Relaxed crystal structures

Sc2Hf3Sb3 (Cmcm), relaxed in r2SCAN:
{"group": "Cmcm", "cell": {"a": 14.878, "b": 8.238, "c": 5.691}, "sites": [["Sc", "8e", 0.1633, 0, 0], ["Hf", "4c", 0, 0.3146, 0.25], ["Hf", "8g", 0.1252, 0.6254, 0.25], ["Sb", "4c", 0, 0.8883, 0.25], ["Sb", "8g", 0.1966, 0.3045, 0.25]]}

Hf5Te3 (P63/mcm), relaxed in r2SCAN:
{"group": "P6_3/mcm", "cell": {"a": 8.424, "c": 5.653}, "sites": [["Hf", "4d", "1/3", "2/3", 0], ["Hf", "6g", 0.2611, 0, 0.25], ["Te", "6g", 0.6169, 0, 0.25]]}

Hf5In3 (P63/mcm), relaxed in r2SCAN:
{"group": "P6_3/mcm", "cell": {"a": 8.403, "c": 5.782}, "sites": [["Hf", "4d", "1/3", "2/3", 0], ["Hf", "6g", 0.2339, 0, 0.25], ["In", "6g", 0.6046, 0, 0.25]]}
